Relaxed structures: amorphous SiO2/HfO2 with an oxide layer of 50% P and 50% Sn

Each slab has the added oxide between SiO2 below and HfO2 above. Learned potentials melted, quenched and relaxed it. DFT then relaxed only its middle, for up to 12 steps.

A slab (Hf24O114P4Si24Sn4), relaxed in r2SCAN:
170
Lattice="10.5 0 0 0 10.5 0 0 0 30" pbc="T T F"
O 3.003 5.303 5.299
O 2.218 7.992 5.332
O 0.328 6.162 5.532
O 0.389 10.054 5.569
Si 1.937 6.441 5.837
O 3.007 0.001 5.862
O 3.948 2.685 5.853
O 8.006 0.011 5.99
Si 4.059 4.326 6.145
O 5.602 4.932 6.079
O 9.13 8.247 6.058
Si 1.809 9.397 6.094
O 8.254 5.712 6.296
Si 9.542 6.713 6.41
Si 9.46 9.825 6.353
Si 3.913 1.186 6.571
O 5.473 0.71 6.727
Si 6.841 5.403 7.076
Si 6.946 0.243 7.233
O 2.064 6.485 7.462
O 3.537 4.511 7.625
O 1.465 8.93 7.657
O 9.767 10.467 7.843
O 6.519 6.773 7.9
O 10.076 6.903 7.936
O 3.166 1.264 8.017
O 7.048 4.171 8.132
O 6.835 9.361 8.103
O 7.665 1.368 8.184
Si 1.074 7.456 8.297
Si 9.141 1.09 8.859
Si 6.793 7.977 8.958
O 5.509 1.786 9.12
O 10.055 2.446 9.095
Si 3.363 4.377 9.234
Si 4.069 1.089 9.348
Si 6.287 3.248 9.308
O 4.046 9.962 9.409
O 2.05 3.477 9.681
O 4.91 4.032 9.774
O 3.258 5.847 9.887
O 0.991 7.612 9.892
O 7.967 7.593 10.035
O 5.586 8.02 10.04
Si 0.36 3.617 10.055
O 0.106 5.178 10.123
O 8.813 0.751 10.424
O 7.44 3.041 10.445
Si 4.46 8.979 10.604
O 3.589 1.608 10.82
Si 8.645 2.203 11.221
O 3.366 7.997 11.23
Si 0.479 6.894 11.289
O 10.077 2.954 11.433
Si 3.198 6.377 11.393
Si 7.996 7.221 11.625
O 4.818 10.048 11.812
O 9.469 6.654 11.881
O 1.736 6.091 12.004
Si 3.68 0.706 12.128
O 6.924 6.11 12.242
O 0.692 8.347 12.23
O 2.227 0.107 12.356
O 4.331 5.774 12.395
O 7.709 8.617 12.462
O 8.063 1.783 12.7
O 5.92 3.599 12.671
Si 5.753 5.167 12.84
Si 1.731 9.215 12.99
Sn 6.268 1.775 13.368
O 4.297 1.415 13.471
O 1.584 3.601 13.636
O 3.121 8.588 13.594
Si 7.692 9.285 13.929
O 0.014 1.628 14.224
O 9.112 10.127 14.158
O 6.539 10.418 14.195
O 1.031 9.77 14.418
O 5.732 5.235 14.579
P 1.053 2.796 14.712
P 10.356 0.18 14.812
O 7.682 8.095 15
O 2.094 1.825 15.403
O 5.653 2.84 15.436
Sn 3.763 8.69 15.369
P 5.668 4.394 15.824
O 0.334 3.507 15.881
O 2.226 7.514 15.873
Sn 3.88 1.824 16.137
O 5.206 7.72 16.056
O 10.334 0.238 16.314
O 3.944 10.352 16.523
O 4.32 4.612 16.557
O 6.819 4.647 16.73
Hf 7.006 7.998 16.884
O 0.744 5.997 17.189
P 1.5 7.305 17.186
O 7.896 9.695 17.16
O 0.666 8.465 17.644
Hf 0.523 4.073 17.811
O 3.596 1.888 18.08
O 1.051 2.056 18.154
O 8.29 6.944 18.204
Hf 0.305 0.115 18.292
O 2.691 7.128 18.269
O 9.137 4.16 18.395
O 5.721 6.535 18.41
O 5.738 9.11 18.435
Sn 4.01 5.426 18.544
O 9.08 1.31 18.575
O 5.986 1.131 18.651
O 2.449 4.259 18.715
Hf 7.345 5.104 18.753
Hf 4.216 10.49 18.779
Hf 7.629 10.397 18.965
O 2.173 9.961 19.098
O 5.373 4.148 19.219
O 9.615 9.48 19.444
Hf 2.083 2.422 19.863
Hf 9.11 7.671 19.986
Hf 5.89 2.459 20.14
Hf 9.305 2.639 20.063
O 0.507 3.733 20.08
Hf 5.724 7.823 20.067
Hf 2.33 8.082 20.13
O 7.551 3.682 20.236
O 3.885 6.513 20.411
O 0.539 7.057 20.394
O 7.415 8.89 20.357
O 4.129 9.091 20.374
O 0.522 1.199 20.513
O 3.989 1.424 20.486
O 7.44 6.339 20.513
O 7.532 1.227 20.645
O 2.238 2.415 22.197
O 5.735 2.415 22.194
O 9.236 2.417 22.194
O 2.238 7.662 22.181
O 5.742 7.666 22.18
O 9.245 7.663 22.178
O 2.242 5.133 22.38
O 5.74 5.136 22.372
O 9.24 5.135 22.378
O 2.24 10.387 22.385
O 5.739 10.389 22.388
O 9.241 10.389 22.382
Hf 0.49 1.004 22.676
Hf 3.989 1.004 22.68
Hf 7.491 1.004 22.677
Hf 0.492 6.25 22.66
Hf 3.99 6.252 22.659
Hf 7.491 6.253 22.659
Hf 2.24 3.668 23.779
Hf 5.739 3.671 23.774
Hf 9.238 3.669 23.776
Hf 2.24 8.911 23.768
Hf 5.741 8.913 23.77
Hf 9.242 8.912 23.766
O 7.488 2.375 24.15
O 0.49 7.614 24.136
O 3.993 7.62 24.132
O 7.493 7.62 24.132
O 0.486 2.37 24.151
O 3.991 2.373 24.154
O 0.49 4.813 24.194
O 3.991 4.817 24.194
O 7.487 4.819 24.192
O 0.49 10.056 24.198
O 3.987 10.06 24.203
O 7.493 10.061 24.198

A slab (Hf24O114P4Si24Sn4), relaxed in r2SCAN:
170
Lattice="10.5 0 0 0 10.5 0 0 0 30" pbc="T T F"
O 2.867 2.865 5.442
O 5.545 3.432 5.409
O 0.218 3.483 5.404
O 0.972 0.906 5.541
O 7.656 1.917 5.478
O 0.403 8.743 5.598
O 8.999 10.304 5.597
O 10.279 6.094 5.715
O 8.203 4.44 5.814
Si 1.363 2.436 5.931
Si 7.058 3.302 6.026
O 2.228 7.192 6.127
Si 0.024 10.211 6.119
Si 9.795 4.607 6.165
Si 7.805 0.562 6.343
Si 4.264 2.882 6.288
Si 0.621 7.326 6.338
O 6.435 10.212 6.338
O 4.045 9.175 6.588
O 4.459 1.349 6.817
Si 3.308 7.849 7.136
Si 5.028 10.358 7.121
O 4.31 6.599 7.426
O 4.238 3.925 7.546
O 1.403 2.57 7.553
O 6.815 3.069 7.597
O 10.083 4.404 7.776
O 0.079 10.281 7.756
O 8.265 0.832 7.888
O 0.199 7.421 7.922
O 2.075 5.135 7.958
Si 3.682 5.298 8.18
Si 1.043 3.939 8.352
O 2.537 8.238 8.525
O 5.268 10.115 8.7
Si 9.358 0.05 8.809
Si 5.883 3.798 8.835
O 8.579 9.08 9.098
Si 1.226 7.631 9.208
O 4.757 5.032 9.395
O 5.246 2.535 9.624
O 7.218 4.434 9.556
O 2.079 0.643 9.754
O 1.016 3.79 9.932
O 8.878 6.51 10.158
Si 9.175 8.132 10.245
O 0.268 8.416 10.238
O 9.617 0.69 10.261
O 1.958 6.611 10.301
Si 5.597 10.375 10.262
Si 7.535 5.653 10.503
O 6.932 0.618 10.636
O 6.399 6.777 10.567
Si 2.642 0.004 11.015
O 4.359 0.75 11.123
Si 4.615 2.45 11.106
O 5.404 9.012 11.053
O 2.789 8.915 11.245
O 3.159 3.055 11.329
Si 1.614 3.505 11.39
Si 2.586 7.365 11.643
Si 5.507 7.555 11.643
O 8.671 8.574 11.732
Sn 8.463 0.657 11.914
O 4.106 6.833 11.912
O 0.651 2.35 12.02
O 5.638 3.124 12.146
O 7.599 5.11 12.067
O 1.496 4.738 12.37
O 2.082 0.386 12.521
O 8.161 2.517 12.548
Si 7.054 3.634 12.821
O 1.702 7.154 12.975
O 10.109 0.432 13.134
P 0.906 1.23 13.056
Sn 8.367 7.113 13.089
O 6.392 7.669 13.055
O 9.847 5.981 13.291
O 7.199 10.298 13.335
Si 0.961 5.778 13.501
O 1.431 1.816 14.336
O 6.766 4.184 14.287
P 6.835 9.147 14.26
O 8.111 8.332 14.649
O 1.149 5.245 14.966
O 5.685 9.257 15.126
O 4 2.032 15.971
O 9.178 4.307 15.982
Sn 7.278 4.445 16.183
O 10.405 1.263 16.341
Hf 1.939 1.73 16.316
Hf 0.321 5.125 16.841
O 8.233 0.057 16.926
O 6.877 6.193 16.908
O 5.965 3.212 16.989
O 1.29 6.848 17.031
O 2.31 0.059 17.112
P 4.982 2.029 17.14
O 1.586 3.564 17.181
P 9.584 0.556 17.377
O 5.729 0.749 17.429
O 10.357 9.938 18.124
O 4.049 2.284 18.414
O 9.212 5.522 18.397
O 9.147 1.568 18.536
O 3.612 5.223 18.712
Hf 2.284 6.895 18.669
O 3.355 8.656 18.688
Hf 7.499 6.638 18.754
Hf 7.282 0.316 18.888
O 8.024 8.669 18.945
O 1.432 1.673 18.994
Hf 1.843 10.098 18.995
O 1.077 5.264 19.102
Hf 2.265 3.56 19.178
O 6.664 4.987 19.6
O 0.942 8.122 19.561
O 6.579 2.02 19.711
O 5.755 7.243 19.756
O 5.798 10.142 20.07
Hf 4.894 5.356 20.24
Hf 9.658 8.84 20.195
Sn 4.803 1.563 20.307
Hf 10.23 1.73 20.348
Hf 9.873 4.994 20.285
Hf 4.53 8.657 20.289
O 3.341 0.088 20.612
O 0.557 10.408 20.619
O 8.562 0.094 20.677
O 0.846 3.448 20.652
O 3.75 3.403 20.7
O 8.831 3.394 20.742
O 8.878 6.869 20.695
O 3.388 6.906 20.775
O 4.613 1.7 22.388
O 9.864 1.701 22.39
O 4.615 5.202 22.391
O 9.865 5.202 22.391
O 4.615 8.7 22.391
O 9.865 8.7 22.39
O 2.086 1.699 22.585
O 7.337 1.698 22.584
O 2.086 5.197 22.585
O 7.337 5.198 22.586
O 2.087 8.696 22.586
O 7.336 8.698 22.586
Hf 3.2 3.447 22.873
Hf 8.452 3.447 22.874
Hf 3.201 6.948 22.875
Hf 8.451 6.949 22.874
Hf 3.2 10.448 22.873
Hf 8.45 10.448 22.873
Hf 0.614 1.696 23.974
Hf 5.863 1.696 23.974
Hf 0.614 5.196 23.976
Hf 5.865 5.196 23.975
Hf 0.615 8.695 23.975
Hf 5.864 8.696 23.974
O 4.569 3.45 24.346
O 9.818 3.45 24.348
O 4.568 6.95 24.349
O 9.818 6.952 24.35
O 4.568 10.451 24.347
O 9.819 10.45 24.347
O 1.76 3.446 24.399
O 7.01 3.446 24.398
O 1.759 6.944 24.398
O 7.009 6.946 24.398
O 1.76 10.446 24.396
O 7.01 10.446 24.396

A slab (Hf24O114P4Si24Sn4), relaxed in r2SCAN:
170
Lattice="10.5 0 0 0 10.5 0 0 0 30" pbc="T T F"
O 1.528 5.65 5.343
O 10.086 7.745 5.442
O 2.357 2.89 5.544
O 7.409 8.107 5.53
O 4.692 8.739 5.483
O 2.846 0.21 5.591
O 0.362 1.265 5.618
O 3.949 4.829 5.967
Si 0.961 7.053 6.024
O 2.122 8.178 5.962
O 8.904 10.155 6.011
Si 1.901 1.433 6.106
Si 2.369 4.428 6.097
O 8.444 2.309 6.243
Si 8.849 8.543 6.163
Si 3.306 9.261 6.19
O 6.804 4.389 6.256
Si 5.981 8.136 6.294
Si 9.491 1.085 6.463
Si 5.364 5.053 6.737
O 5.612 6.641 6.777
Si 8.04 3.655 7.067
O 9.398 4.539 7.318
O 0.579 6.617 7.541
O 1.598 4.3 7.553
O 6.166 9.104 7.601
O 1.927 1.31 7.739
O 8.875 8.168 7.737
O 3.611 9.394 7.789
O 9.86 1.13 8.05
Si 0.256 5.11 8.056
O 5.057 4.369 8.168
O 7.438 3.297 8.544
Si 4.966 9.235 8.68
Si 0.757 1.27 8.855
Si 6.062 3.7 9.251
Si 8.985 8.06 9.33
O 4.83 7.803 9.439
O 0.055 5.103 9.648
O 0.813 2.596 9.808
O 0.03 8.252 9.764
O 5.032 10.364 9.811
O 0.854 0.086 9.933
O 5.4 2.381 9.86
O 8.558 6.645 10.022
O 8.044 9.2 9.989
O 6.457 4.718 10.425
O 2.433 7.57 10.532
Si 5.517 1.068 10.769
Si 9.641 5.725 10.849
Si 4 7.384 10.755
Si 0.958 7.902 11.043
O 4.224 5.839 11.134
O 7.03 0.764 11.232
O 3.04 2.999 11.172
Si 1.444 2.789 11.303
Si 7.923 9.945 11.417
Si 0.464 0.054 11.519
Si 5.601 5.186 11.694
O 0.155 6.683 11.757
O 9.379 10.461 11.882
O 8.97 4.771 11.959
O 4.634 8.28 11.971
O 4.681 1.322 12.14
O 1.08 1.406 12.126
O 1.088 9.163 12.06
O 0.968 4.043 12.177
Si 4.011 2.782 12.461
O 6.408 6.363 12.466
O 7.207 8.928 12.489
O 5.187 3.905 12.577
Si 5.994 7.897 12.768
Sn 10.127 4.364 13.561
O 3.129 2.849 13.785
O 5.581 7.895 14.348
O 0.333 2.647 14.518
O 8.504 4.789 14.646
O 1.002 5.177 14.997
O 3.157 7.234 15.019
P 4.412 8.072 15.348
Sn 2.227 3.31 15.432
O 4.082 9.549 15.412
O 1.02 0.038 15.657
O 6.355 4.165 15.815
P 7.888 4.167 15.938
O 8.751 0.081 16.007
Hf 10.095 1.571 16.026
O 8.475 2.733 16.01
O 3.747 2.281 16.31
Hf 1.905 6.298 16.346
O 6.362 0.557 16.416
O 3.185 4.796 16.573
O 4.931 7.51 16.66
O 1.22 8.237 16.845
Hf 4.407 0.435 16.944
O 0.83 2.917 17.014
P 1.284 9.777 16.958
P 7.623 10.453 17.034
O 8.395 4.97 17.139
O 7.433 8.963 17.3
Hf 5.032 3.655 17.43
O 2.598 10.209 17.599
O 0.231 10.353 17.963
O 6.807 3.208 18.14
Hf 6.159 7.724 18.28
O 8.03 0.675 18.35
O 4.821 1.743 18.436
O 5.7 5.553 18.36
O 5.044 9.666 18.443
O 1.178 5.637 18.487
O 7.968 6.805 18.834
Sn 0.688 3.651 18.893
Hf 7.589 4.722 19.11
O 9.257 3.421 19.472
O 4.08 3.905 19.464
O 4.413 7.487 19.476
O 1.545 2.037 19.573
Sn 0.987 0.043 19.905
Hf 8.017 1.722 20.128
O 10.213 8.66 20.125
O 2.244 8.904 20.108
Hf 4.654 5.681 20.206
O 6.625 8.602 20.208
Hf 4.802 2.196 20.337
Hf 1.147 7.099 20.274
Hf 4.575 9.364 20.304
Hf 8.448 7.768 20.465
O 6.655 3.194 20.555
O 3.413 0.575 20.735
O 6.26 0.66 20.765
O 9.769 0.746 20.763
O 6.557 5.819 20.829
O 9.899 6.159 20.785
O 2.738 5.943 20.859
O 1.174 1.984 22.44
O 4.675 1.983 22.442
O 8.177 1.986 22.441
O 1.177 7.233 22.44
O 4.675 7.233 22.437
O 8.175 7.235 22.439
O 1.179 4.707 22.636
O 4.677 4.707 22.637
O 8.177 4.708 22.635
O 1.181 9.958 22.638
O 4.678 9.957 22.637
O 8.177 9.959 22.636
Hf 2.93 0.572 22.927
Hf 6.428 0.572 22.926
Hf 9.929 0.572 22.924
Hf 2.928 5.821 22.924
Hf 6.427 5.822 22.923
Hf 9.928 5.822 22.922
Hf 1.178 3.235 24.025
Hf 4.678 3.236 24.026
Hf 8.178 3.236 24.025
Hf 1.179 8.485 24.024
Hf 4.677 8.484 24.024
Hf 8.176 8.486 24.024
O 2.926 1.944 24.396
O 6.427 1.943 24.396
O 9.928 1.94 24.397
O 9.928 4.381 24.447
O 2.93 7.193 24.394
O 6.426 7.192 24.394
O 9.926 7.19 24.394
O 9.928 9.63 24.447
O 2.928 4.385 24.454
O 6.428 4.384 24.451
O 2.928 9.634 24.456
O 6.427 9.633 24.452

A slab (Hf24O114P4Si24Sn4), relaxed in r2SCAN:
170
Lattice="10.5 0 0 0 10.5 0 0 0 30" pbc="T T F"
O 2.196 9.582 5.27
O 3.457 1.497 5.409
O 4.907 9.695 5.428
O 2.229 6.995 5.555
O 3.56 4.339 5.652
O 10.252 8.343 5.785
Si 3.481 10.419 5.84
Si 1.383 8.343 5.988
O 7.583 8.795 6.04
Si 3.714 2.834 6.339
Si 2.72 5.62 6.318
O 10.402 2.577 6.55
Si 6.082 9.27 6.505
O 9.355 0.16 6.625
O 1.267 4.969 6.639
Si 9.071 9.065 6.696
O 5.261 2.635 6.859
O 6.335 0.138 7.32
Si 0.986 3.529 7.313
Si 9.438 1.567 7.406
O 2.467 2.821 7.436
O 5.471 8.047 7.368
O 3.37 10.364 7.48
O 7.912 2.169 7.558
O 3.667 6.087 7.565
O 1.453 8.596 7.594
Si 6.341 1.71 7.675
O 9.073 8.654 8.284
Si 4.519 7.212 8.377
Si 2.511 9.425 8.498
O 0.241 3.894 8.687
O 10.253 1.353 8.799
O 9.43 6.233 9.025
O 3.45 8.221 9.088
O 5.747 1.755 9.187
O 5.327 6.332 9.44
Si 8.925 7.676 9.575
O 1.91 10.446 9.552
Si 10.285 5.016 9.746
Si 0.927 1.196 9.923
O 7.403 7.635 10.153
O 1.746 2.548 10.272
O 1.087 5.416 10.646
Si 6.046 1.817 10.741
Si 6.257 6.623 10.72
O 7.399 2.661 10.903
O 9.348 4.321 10.873
O 9.816 8.001 10.916
O 0.127 0.604 11.162
O 6.918 5.247 11.227
O 6.29 0.361 11.441
Si 7.918 4.046 11.521
O 4.843 2.531 11.596
Sn 2.054 4.012 11.636
O 5.326 7.177 11.914
O 3.479 5.314 12.12
O 2.846 8.033 12.332
Si 9.636 8.157 12.522
Si 3.882 6.82 12.618
Si 0.002 0.394 12.726
O 2.45 2.371 12.755
O 9.398 9.708 12.897
Si 4.048 2.152 12.973
O 8.184 7.515 12.99
Si 6.175 0.247 13.057
O 8.073 3.777 13.124
O 9.809 1.793 13.167
O 1.342 10.306 13.393
O 4.649 0.704 13.45
O 0.294 7.474 13.456
O 6.367 9.204 13.516
O 7.234 1.274 13.734
Si 8.444 2.351 13.786
P 7.256 8.063 14.125
Hf 2.113 8.642 14.08
O 4.223 3.23 14.174
O 1.571 4.5 14.161
O 3.888 6.999 14.278
O 6.458 6.887 14.564
Si 2.858 3.681 14.965
O 8.066 8.748 15.23
O 8.847 2.679 15.341
Sn 0.446 5.92 15.264
O 0.097 0.826 15.509
O 1.548 7.443 15.627
O 3.492 4.733 16.024
Hf 4.959 6.389 16.032
O 2.546 9.713 16.021
O 2.35 2.566 16.053
P 9.493 1.597 16.264
O 9.399 6.642 16.35
O 6.198 4.918 16.571
O 8.45 0.703 16.864
Sn 1.656 0.824 16.873
O 0.838 4.962 17.041
O 5.966 7.773 17.047
Sn 7.89 8.042 17.135
O 3.501 6.625 17.449
O 10.257 2.206 17.462
Hf 2.211 8.08 17.525
O 6.459 2.655 17.591
O 8.364 4.241 17.605
P 6.827 4.128 17.738
Hf 2.725 4.219 17.894
Hf 9.703 5.537 18.236
O 0.722 10.049 18.172
O 2.207 2.073 18.541
O 8.185 9.442 18.531
O 4.329 3.497 18.732
O 8.417 6.985 18.808
Hf 9.323 0.79 18.901
O 0.927 7.268 18.885
O 3.091 9.054 18.935
O 6.479 4.754 19.087
Hf 5.884 1.763 19.405
O 7.786 1.494 19.712
O 2.616 5.114 19.721
O 5.24 10.451 19.697
O 10.286 4.944 19.978
P 1.771 1.831 20.077
O 0.258 2.014 20.089
O 4.778 6.621 20.082
Hf 1.121 9.203 20.223
Hf 4.768 4.694 20.337
Hf 8.328 8.513 20.332
Hf 4.537 8.662 20.353
O 9.757 10.021 20.42
O 2.143 0.404 20.483
Hf 1.159 6.057 20.721
O 2.639 2.758 20.903
O 6.473 8.257 20.938
O 5.864 2.933 20.952
O 10.096 7.636 20.98
O 2.549 7.87 21.025
O 1.058 4.12 22.599
O 4.557 4.119 22.6
O 8.059 4.121 22.599
O 1.057 9.368 22.581
O 4.554 9.367 22.58
O 8.056 9.368 22.582
O 1.059 1.597 22.79
O 4.562 1.594 22.789
O 8.061 1.597 22.791
O 1.058 6.842 22.782
O 4.559 6.842 22.783
O 8.058 6.842 22.782
Hf 2.81 2.711 23.085
Hf 6.31 2.711 23.086
Hf 9.809 2.712 23.085
Hf 2.808 7.959 23.065
Hf 6.309 7.959 23.065
Hf 9.809 7.958 23.065
Hf 1.059 0.122 24.168
Hf 4.56 0.12 24.168
Hf 8.06 0.122 24.17
Hf 1.058 5.378 24.178
Hf 4.558 5.379 24.179
Hf 8.058 5.378 24.18
O 2.81 9.334 24.534
O 6.307 9.333 24.532
O 9.811 9.331 24.533
O 2.81 1.272 24.605
O 6.311 1.271 24.607
O 9.81 1.271 24.607
O 2.806 4.086 24.554
O 6.308 4.087 24.554
O 9.807 4.086 24.554
O 2.807 6.528 24.599
O 6.308 6.529 24.6
O 9.808 6.528 24.6

A slab (Hf24O114P4Si24Sn4), relaxed in r2SCAN:
170
Lattice="10.5 0 0 0 10.5 0 0 0 30" pbc="T T F"
O 2.8 1.732 5.223
O 3.78 4.45 5.316
O 2.109 9.531 5.455
O 5.702 6.305 5.571
O 2.849 6.98 5.648
Si 3.501 2.99 6.005
Si 4.111 5.93 5.967
O 8.087 7.658 6.041
Si 2.239 0.499 6.153
Si 1.842 8.138 6.297
O 8.111 5.045 6.444
Si 7.133 6.383 6.443
O 0.204 7.961 6.353
O 4.866 2.257 6.495
O 0.777 1.049 6.58
O 9.102 10.183 6.559
Si 9.228 8.556 6.811
O 8.94 2.442 6.868
Si 9.775 1.052 7.168
O 2.535 3.349 7.27
O 3.264 0.193 7.435
Si 8.142 3.76 7.469
O 4.159 5.885 7.591
O 6.579 3.515 7.747
O 2.259 8.384 7.866
Si 5.511 2.351 7.97
O 6.653 6.576 7.985
O 4.837 8.443 7.999
Si 3.508 9.333 8.329
Si 5.133 6.892 8.434
O 8.918 8.432 8.401
O 6.283 1.079 8.615
O 9.939 0.973 8.787
Si 2.794 3.078 8.839
O 4.367 2.756 9.038
O 8.663 4.085 8.98
O 1.914 1.722 9.236
O 0.893 9.486 9.495
Si 0.785 0.634 9.692
O 2.181 4.269 9.839
O 3.696 9.817 9.838
Si 8.426 8.69 9.901
O 4.936 6.668 10.038
Si 6.973 0.95 10.113
O 0.946 6.597 10.142
O 7.956 10.197 10.14
O 7.162 7.794 10.232
Si 8.681 3.628 10.497
Si 0.687 8.187 10.537
O 7.928 2.183 10.565
Si 1.021 5.028 10.747
O 10.249 3.959 10.815
O 9.61 8.273 10.914
O 5.696 0.692 11.096
Si 5.902 7.421 11.133
Si 4.5 10.1 11.225
O 0.815 0.691 11.33
O 7.753 4.503 11.479
O 5.142 8.704 11.732
O 1.586 8.661 11.803
O 3.345 0.105 12.222
Si 1.767 10.232 12.257
O 1.079 5.363 12.366
O 6.498 6.582 12.366
Si 7.565 5.443 12.758
O 2.434 2.906 13.081
O 9.046 5.886 13.265
Si 0.018 5.22 13.588
O 1.288 10.333 13.771
O 6.736 4.636 13.948
O 4.242 4.44 14.012
O 10.219 3.73 14.146
P 3.166 3.255 14.292
O 7.397 1.471 14.718
O 4.083 2.046 14.769
P 5.467 5.107 14.807
O 0.721 6.132 14.823
O 5.313 6.526 15.051
Si 0.985 10.407 15.308
O 2.342 3.749 15.507
O 9.857 10.08 15.536
Sn 5.833 2.276 15.554
Sn 0.41 3.03 15.855
O 1.35 1.324 15.961
O 5.667 4.184 16.071
Sn 8.219 0.572 16.271
O 1.602 9.264 16.291
P 0.575 6.102 16.372
O 7.367 9.163 16.361
O 9.951 7.121 16.747
O 10.474 4.744 16.787
O 9.396 2.138 16.97
O 1.857 6.405 17.126
O 6.253 1.255 17.173
Sn 10.482 9.005 17.396
O 6.123 7.373 17.577
P 7.02 8.566 17.702
O 9.007 10.283 18.019
O 8.196 8.003 18.604
O 6.552 9.652 18.721
O 0.837 2.553 18.937
O 4.055 2.407 18.965
O 4.024 5.141 19.025
O 0.479 7.864 18.983
O 0.793 10.449 18.985
Hf 9.607 1.466 19.087
O 4.033 7.622 19.099
Hf 5.722 1.21 19.22
O 7.65 2.078 19.227
O 7.582 5.288 19.16
Hf 2.343 6.484 19.242
O 3.987 10.424 19.162
O 0.536 5.348 19.259
Hf 5.654 6.326 19.299
Hf 2.416 1.256 19.465
Hf 9.333 6.413 19.468
Hf 7.602 3.727 20.574
Hf 4.097 3.802 20.575
Hf 0.679 3.864 20.607
O 6.018 7.841 20.646
Hf 4.125 9.011 20.551
Hf 0.59 9.142 20.629
Hf 7.623 9.136 20.579
O 5.812 2.673 20.737
O 9.472 2.758 20.715
O 2.265 7.953 20.749
O 9.302 10.492 20.85
O 2.383 2.659 20.931
O 9.288 7.893 20.87
O 2.389 5.233 20.998
O 5.777 5.158 21.029
O 5.926 10.457 21.002
O 9.298 5.197 21.089
O 2.287 10.474 21.08
O 0.59 4.061 22.701
O 4.091 4.06 22.697
O 7.59 4.059 22.699
O 0.589 9.31 22.697
O 4.091 9.308 22.698
O 7.59 9.309 22.698
O 0.59 1.337 22.894
O 4.091 1.335 22.893
O 7.591 1.336 22.895
O 0.592 6.588 22.891
O 4.091 6.586 22.895
O 7.592 6.585 22.895
Hf 2.34 0.224 23.18
Hf 5.841 0.223 23.182
Hf 9.339 0.225 23.182
Hf 2.34 5.474 23.183
Hf 5.841 5.474 23.183
Hf 9.341 5.473 23.182
Hf 0.591 2.809 24.283
Hf 4.091 2.809 24.281
Hf 7.591 2.811 24.283
Hf 0.591 8.059 24.28
Hf 4.091 8.06 24.282
Hf 7.592 8.058 24.282
O 2.34 1.663 24.705
O 5.84 1.663 24.706
O 9.341 1.665 24.707
O 2.344 4.104 24.655
O 5.837 4.104 24.655
O 9.337 4.106 24.657
O 2.34 6.913 24.707
O 5.841 6.913 24.707
O 9.343 6.913 24.707
O 2.339 9.354 24.653
O 5.84 9.354 24.655
O 9.339 9.354 24.655
